Relaxed structures: Fm-3m BaF2(110) on P63mc BeO(11-20)

3 cells of BaF2(110) on 4 of BeO(11-20), with [1-10] along [0001]; the film is strained by +0.9% and +0.3% in the plane and −0.5% along its normal. The learned potential PET-MAD placed the film on the substrate, for up to three pairs of terminations. DFT then relaxed up to 6 Å on each side of the interface, with the rest of the substrate held and the rest of the film rigid, and the same atoms of each slab alone.

The interface (27 Ba, 96 Be, 54 F and 96 O atoms), relaxed in r2SCAN+rVV10:
273
Lattice="4.3662 0 0 0 18.6278 0 0 0 48" pbc="T T F"
O 2.756 0.756 6.754
O 0.573 3.904 6.754
O 2.756 5.413 6.754
O 0.573 8.561 6.754
O 2.756 10.07 6.754
O 0.573 13.218 6.754
O 2.756 14.727 6.754
O 0.573 17.875 6.754
Be 4.259 0.61 6.935
Be 2.075 4.052 6.935
Be 4.259 5.266 6.935
Be 2.075 8.709 6.935
Be 4.259 9.924 6.935
Be 2.075 13.366 6.935
Be 4.259 14.58 6.935
Be 2.075 18.023 6.935
O 0.538 1.551 8.05
Be 2.186 1.57 8.018
Be 0.002 3.09 8.018
O 2.72 3.108 8.049
O 0.538 6.208 8.05
Be 2.186 6.227 8.018
Be 0.002 7.746 8.018
O 2.72 7.766 8.049
O 0.538 10.865 8.05
Be 2.186 10.884 8.018
Be 0.002 12.403 8.018
O 2.72 12.422 8.049
O 0.538 15.522 8.05
Be 2.186 15.541 8.018
Be 0.002 17.06 8.018
O 2.72 17.079 8.049
O 2.716 0.781 9.407
Be 4.362 0.772 9.423
O 0.533 3.877 9.407
Be 2.179 3.886 9.423
O 2.716 5.438 9.407
Be 4.362 5.429 9.423
O 0.533 8.534 9.407
Be 2.179 8.543 9.423
O 2.716 10.095 9.407
Be 4.362 10.086 9.423
O 0.533 13.19 9.407
Be 2.179 13.2 9.423
Be 4.362 14.743 9.423
O 2.716 14.752 9.407
O 0.533 17.848 9.407
Be 2.179 17.857 9.423
O 0.533 1.552 10.745
Be 2.183 1.552 10.745
Be 0 3.105 10.745
O 2.716 3.105 10.745
O 0.533 6.209 10.745
Be 2.183 6.209 10.745
Be 0 7.762 10.745
O 2.716 7.762 10.745
O 0.533 10.866 10.745
Be 2.183 10.866 10.745
Be 0 12.418 10.745
O 2.716 12.418 10.745
O 0.533 15.523 10.745
Be 2.183 15.523 10.745
Be 0 17.076 10.745
O 2.716 17.076 10.745
Be 0 0.776 12.089
O 2.716 0.776 12.089
O 0.533 3.881 12.089
Be 2.183 3.881 12.089
Be 0 5.433 12.089
O 2.716 5.433 12.089
O 0.533 8.538 12.089
Be 2.183 8.538 12.089
Be 0 10.09 12.089
O 2.716 10.09 12.089
O 0.533 13.195 12.089
Be 2.183 13.195 12.089
Be 0 14.747 12.089
O 2.716 14.747 12.089
O 0.533 17.852 12.089
Be 2.183 17.852 12.089
O 0.533 1.552 13.434
Be 2.183 1.552 13.434
Be 0 3.105 13.434
O 2.716 3.105 13.434
O 0.533 6.209 13.434
Be 2.183 6.209 13.434
Be 0 7.762 13.434
O 2.716 7.762 13.434
O 0.533 10.866 13.434
Be 2.183 10.866 13.434
Be 0 12.418 13.434
O 2.716 12.418 13.434
O 0.533 15.523 13.434
Be 2.183 15.523 13.434
Be 0 17.076 13.434
O 2.716 17.076 13.434
Be 0 0.776 14.778
O 2.716 0.776 14.778
O 0.533 3.881 14.778
Be 2.183 3.881 14.778
Be 0 5.433 14.778
O 2.716 5.433 14.778
O 0.533 8.538 14.778
Be 2.183 8.538 14.778
Be 0 10.09 14.778
O 2.716 10.09 14.778
O 0.533 13.195 14.778
Be 2.183 13.195 14.778
Be 0 14.747 14.778
O 2.716 14.747 14.778
O 0.533 17.852 14.778
Be 2.183 17.852 14.778
O 0.533 1.552 16.122
Be 2.183 1.552 16.122
Be 0 3.105 16.122
O 2.716 3.105 16.122
O 0.533 6.209 16.122
Be 2.183 6.209 16.122
Be 0 7.762 16.122
O 2.716 7.762 16.122
O 0.533 10.866 16.122
Be 2.183 10.866 16.122
Be 0 12.418 16.122
O 2.716 12.418 16.122
O 0.533 15.523 16.122
Be 2.183 15.523 16.122
Be 0 17.076 16.122
O 2.716 17.076 16.122
O 2.721 10.084 17.442
O 2.714 0.777 17.466
Be 4.364 0.788 17.477
O 0.531 3.876 17.477
Be 2.178 3.868 17.478
Be 0.003 5.418 17.466
O 2.72 5.426 17.454
O 0.535 8.54 17.46
Be 2.182 8.535 17.457
Be 0.003 10.095 17.463
O 0.533 13.194 17.475
Be 2.181 13.195 17.472
Be 0.003 14.741 17.469
O 2.718 14.746 17.461
O 0.532 17.855 17.462
Be 2.181 17.857 17.465
Be 2.185 10.878 18.737
O 0.526 1.552 18.813
Be 2.173 1.564 18.796
O 2.707 3.112 18.821
O 0.536 6.203 18.801
Be 2.182 6.198 18.759
Be 0 7.752 18.781
O 2.714 7.756 18.795
O 0.54 10.867 18.796
Be 0.002 12.427 18.848
O 2.714 12.424 18.806
O 0.534 15.518 18.804
Be 2.181 15.521 18.781
O 2.711 17.079 18.81
Be 4.364 17.075 18.782
Be 4.361 3.109 18.863
O 2.726 10.08 20.09
O 2.704 0.785 20.169
Be 4.354 0.799 20.221
O 0.526 3.881 20.216
Be 2.165 3.88 20.224
Be 0.009 5.389 20.203
O 2.723 5.444 20.155
O 0.535 8.535 20.151
Be 2.183 8.572 20.163
Be 0.001 10.095 20.187
O 0.537 13.189 20.215
Be 2.181 13.202 20.219
Be 0.017 14.707 20.209
O 2.73 14.744 20.164
O 0.522 17.856 20.157
Be 2.168 17.89 20.18
Be 2.049 6.455 21.13
Be 2.03 11.052 21.078
Be 2.071 15.677 21.237
Be 4.243 16.908 21.242
Be 2.035 1.745 21.267
Be 4.259 7.622 21.289
O 0.581 15.574 21.444
O 0.555 1.544 21.481
O 2.7 3.095 21.502
O 0.584 6.256 21.452
O 2.749 7.766 21.457
O 0.582 10.85 21.451
O 2.725 12.337 21.453
O 2.737 17.056 21.472
Be 4.307 12.34 21.631
Be 4.279 2.994 21.672
F 0.21 3.605 23.106
F 0.219 12.812 23.119
Ba 2.246 5.078 23.87
Ba 2.142 11.149 24.017
Ba 1.972 17.551 24.111
F 4.141 0.349 24.156
F 4.15 16.138 24.224
F 0.047 6.309 24.305
F 4.331 9.882 24.258
F 2.113 3.517 25.921
F 2.094 12.814 25.965
Ba 4.261 14.415 26.048
Ba 4.276 1.951 26.081
F 2.182 6.567 26.145
Ba 4.347 8.108 26.146
F 2.067 0.476 26.219
F 2.152 9.679 26.195
F 2.052 15.897 26.183
F 4.3 3.493 28.24
F 4.293 12.834 28.224
F 4.272 0.411 28.258
Ba 2.122 5.051 28.267
F 4.313 6.561 28.327
F 4.306 9.738 28.315
Ba 2.116 11.262 28.281
F 4.269 15.909 28.254
Ba 2.091 17.473 28.303
F 2.111 0.402 30.445
Ba 4.293 1.948 30.444
F 2.109 3.494 30.444
F 2.111 6.611 30.445
Ba 4.293 8.157 30.444
F 2.109 9.703 30.444
F 2.111 12.82 30.445
Ba 4.293 14.366 30.444
F 2.109 15.912 30.444
F 4.292 0.389 32.61
F 4.294 3.506 32.611
Ba 2.11 5.052 32.611
F 4.292 6.598 32.61
F 4.294 9.716 32.611
Ba 2.11 11.262 32.611
F 4.292 12.808 32.61
F 4.294 15.925 32.611
Ba 2.11 17.471 32.611
F 2.111 0.402 34.777
Ba 4.293 1.948 34.777
F 2.109 3.494 34.776
F 2.111 6.611 34.777
Ba 4.293 8.157 34.777
F 2.109 9.703 34.776
F 2.111 12.82 34.777
Ba 4.293 14.366 34.777
F 2.109 15.912 34.776
Ba 2.108 5.052 36.93
Ba 2.108 11.262 36.93
Ba 2.108 17.471 36.93
F 4.292 0.396 36.963
F 4.293 3.499 36.963
F 4.292 6.605 36.963
F 4.293 9.708 36.963
F 4.292 12.815 36.963
F 4.293 15.917 36.963
F 2.111 0.39 39.113
F 2.109 3.506 39.114
F 2.111 6.599 39.113
F 2.109 9.716 39.114
F 2.111 12.809 39.113
F 2.109 15.925 39.114
Ba 4.291 1.948 39.197
Ba 4.291 8.158 39.197
Ba 4.291 14.367 39.197
F 4.293 0.27 41.236
F 4.295 3.622 41.247
Ba 2.109 5.051 41.157
F 4.293 6.479 41.236
F 4.295 9.832 41.247
Ba 2.109 11.261 41.157
F 4.293 12.688 41.236
F 4.295 16.041 41.247
Ba 2.109 17.47 41.157

The strained slab of Fm-3m BaF2(110) alone (27 Ba and 54 F atoms), relaxed in r2SCAN+rVV10:
81
Lattice="4.3662 0 0 0 18.6278 0 0 0 30.72" pbc="T T F"
F 4.293 0.272 6.732
F 4.295 3.62 6.722
F 4.293 6.48 6.734
F 4.297 9.828 6.724
F 4.293 12.69 6.731
F 4.297 16.036 6.722
Ba 2.109 5.05 6.812
Ba 2.109 11.26 6.813
Ba 2.112 17.468 6.813
Ba 4.291 1.946 8.771
Ba 4.292 8.155 8.772
Ba 4.292 14.364 8.774
F 2.111 0.389 8.858
F 2.11 3.504 8.857
F 2.11 6.599 8.858
F 2.11 9.713 8.858
F 2.111 12.806 8.858
F 2.11 15.919 8.859
F 4.294 0.394 11.012
F 4.294 3.495 11.011
Ba 2.111 5.049 11.044
F 4.294 6.601 11.011
F 4.295 9.705 11.013
Ba 2.11 11.258 11.043
F 4.294 12.812 11.011
F 4.295 15.915 11.012
Ba 2.11 17.469 11.044
F 2.113 0.398 13.196
Ba 4.295 1.944 13.196
F 2.11 3.49 13.196
F 2.113 6.607 13.196
Ba 4.295 8.153 13.196
F 2.11 9.7 13.196
F 2.113 12.817 13.196
Ba 4.295 14.363 13.196
F 2.11 15.909 13.196
F 4.293 0.386 15.362
F 4.296 3.503 15.362
Ba 2.112 5.049 15.362
F 4.293 6.595 15.362
F 4.296 9.712 15.362
Ba 2.112 11.258 15.362
F 4.293 12.804 15.362
F 4.296 15.921 15.362
Ba 2.112 17.467 15.362
F 2.113 0.398 17.528
Ba 4.295 1.944 17.528
F 2.11 3.49 17.528
F 2.113 6.607 17.528
Ba 4.295 8.153 17.528
F 2.11 9.7 17.528
F 2.113 12.817 17.528
Ba 4.295 14.363 17.528
F 2.11 15.909 17.528
F 4.294 0.393 19.715
F 4.295 3.495 19.714
Ba 2.11 5.049 19.681
F 4.294 6.602 19.715
F 4.295 9.704 19.714
Ba 2.11 11.258 19.681
F 4.294 12.811 19.715
F 4.295 15.914 19.714
Ba 2.11 17.467 19.681
F 2.112 0.387 21.865
Ba 4.292 1.945 21.948
F 2.11 3.503 21.866
F 2.112 6.596 21.865
Ba 4.292 8.154 21.948
F 2.11 9.712 21.866
F 2.112 12.805 21.865
Ba 4.292 14.363 21.948
F 2.11 15.921 21.866
Ba 2.11 5.048 23.909
Ba 2.11 11.257 23.909
Ba 2.11 17.466 23.909
F 4.295 0.266 23.988
F 4.297 3.619 23.998
F 4.295 6.475 23.988
F 4.297 9.828 23.998
F 4.295 12.685 23.988
F 4.297 16.037 23.998
